Relaxed structures: Pm-3m CsPbCl3(110) on P42/mnm SnO2(100)

1 cell of CsPbCl3(110) on 3 of SnO2(100), with [001] along [01-1]; the film is strained by +3.5% and −1.3% in the plane and −0.6% along its normal. The learned potential PET-MAD placed the film on the substrate, for up to three pairs of terminations. DFT then relaxed up to 6 Å on each side of the interface, with the rest of the substrate held and the rest of the film rigid, and the same atoms of each slab alone.

The interface (15 Cl, 5 Cs, 48 O, 5 Pb and 24 Sn atoms), relaxed in r2SCAN+rVV10:
97
Lattice="3.2048 4.7519 0 -6.4097 4.7519 0 0 0 51.2" pbc="T T F"
O -0.001 1.725 6.602
O -3.206 6.477 6.602
O -0.001 6.477 6.602
Sn -1.603 2.321 7.637
Sn -4.808 7.073 7.637
Sn -1.603 7.073 7.637
O -3.205 3.425 8.496
O 0 3.425 8.496
O -3.205 8.177 8.496
O -4.809 5.725 9.154
O -1.604 5.725 9.154
O 1.601 5.725 9.154
Sn -0.001 0.005 10.038
Sn -3.206 4.757 10.038
Sn -0.001 4.757 10.038
O -4.809 3.822 10.946
O -1.604 3.822 10.946
O 1.601 3.822 10.946
O 0 1.451 11.498
O -3.205 6.203 11.498
O 0 6.203 11.498
Sn -1.602 2.376 12.41
Sn 1.602 2.376 12.41
Sn -1.602 7.128 12.41
O -3.205 3.299 13.334
O 0 3.3 13.334
O -3.205 8.052 13.334
O -4.807 5.676 13.863
O -1.602 5.676 13.863
O 1.602 5.676 13.863
Sn 0 0 14.786
Sn -3.205 4.752 14.786
Sn 0 4.752 14.786
O -4.807 3.828 15.71
O -1.602 3.828 15.71
O 1.602 3.828 15.71
O 0 1.452 16.239
O -3.205 6.204 16.239
O 0 6.204 16.239
Sn -1.602 2.376 17.162
Sn 1.602 2.376 17.162
Sn -1.602 7.128 17.162
O -3.205 3.299 18.086
O 0 3.3 18.086
O -3.205 8.052 18.086
O -4.807 5.676 18.615
O -1.602 5.676 18.615
O 1.602 5.676 18.615
Sn 0 0 19.538
Sn -3.205 4.752 19.538
Sn 0 4.752 19.538
O -4.809 3.816 20.439
O -1.602 3.806 20.433
O 1.605 3.834 20.458
O 0.023 1.442 21.001
O -3.208 6.192 21.018
O -0.019 6.182 21
Sn -1.6 2.341 21.88
Sn 1.616 2.411 21.931
Sn -1.615 7.147 21.918
O -3.187 3.346 22.734
O -0.024 3.333 22.784
O -3.194 8.137 22.824
O -4.797 5.804 23.448
O -1.589 5.784 23.451
O 1.579 5.795 23.457
Sn -3.222 4.694 24.205
Sn 0.014 4.664 24.289
Sn -6.394 4.769 24.402
O -4.732 3.927 25.251
O 1.589 3.947 25.258
O -1.647 4.064 25.298
Cl 0.086 1.566 26.393
Pb -2.007 3.24 27.584
Cl -0.373 5.509 27.884
Cs -3.697 8.029 28.032
Cl -3.808 4.652 29.335
Cl -0.67 2.343 29.886
Pb -5.254 5.665 31.575
Cs -0.447 5.665 31.575
Cl -3.651 8.041 31.575
Cl -0.447 2.101 33.552
Cl -3.651 4.477 33.552
Pb -2.049 3.289 35.529
Cl -0.447 5.665 35.529
Cs -3.651 8.041 35.529
Cl -0.447 2.101 37.506
Cl -3.651 4.477 37.506
Pb -5.254 5.665 39.482
Cs -0.447 5.665 39.482
Cl -3.651 8.041 39.482
Cl -0.782 2.434 41.101
Cl -3.776 4.637 41.657
Cs -3.639 8.042 43.037
Cl -0.233 5.535 43.11
Pb -1.801 3.068 43.495
Cl 0.159 1.626 44.575

The strained slab of Pm-3m CsPbCl3(110) alone (15 Cl, 5 Cs and 5 Pb atoms), relaxed in r2SCAN+rVV10:
25
Lattice="3.2048 4.7519 0 -6.4097 4.7519 0 0 0 32" pbc="T T F"
Cl 0.16 1.625 6.946
Pb -1.807 3.051 8.043
Cl -0.256 5.526 8.426
Cs -3.646 8.043 8.496
Cl -3.767 4.628 9.88
Cl -0.778 2.428 10.432
Pb -5.253 5.658 12.054
Cs -0.446 5.658 12.054
Cl -3.651 8.034 12.054
Cl -0.446 2.094 14.031
Cl -3.651 4.47 14.031
Pb -2.049 3.282 16.008
Cl -0.446 5.658 16.008
Cs -3.651 8.034 16.008
Cl -0.446 2.094 17.985
Cl -3.651 4.47 17.985
Pb -5.253 5.658 19.961
Cs -0.446 5.658 19.961
Cl -3.651 8.034 19.961
Cl -0.781 2.427 21.58
Cl -3.775 4.63 22.136
Cs -3.638 8.035 23.516
Cl -0.233 5.528 23.589
Pb -1.801 3.061 23.974
Cl 0.159 1.619 25.054
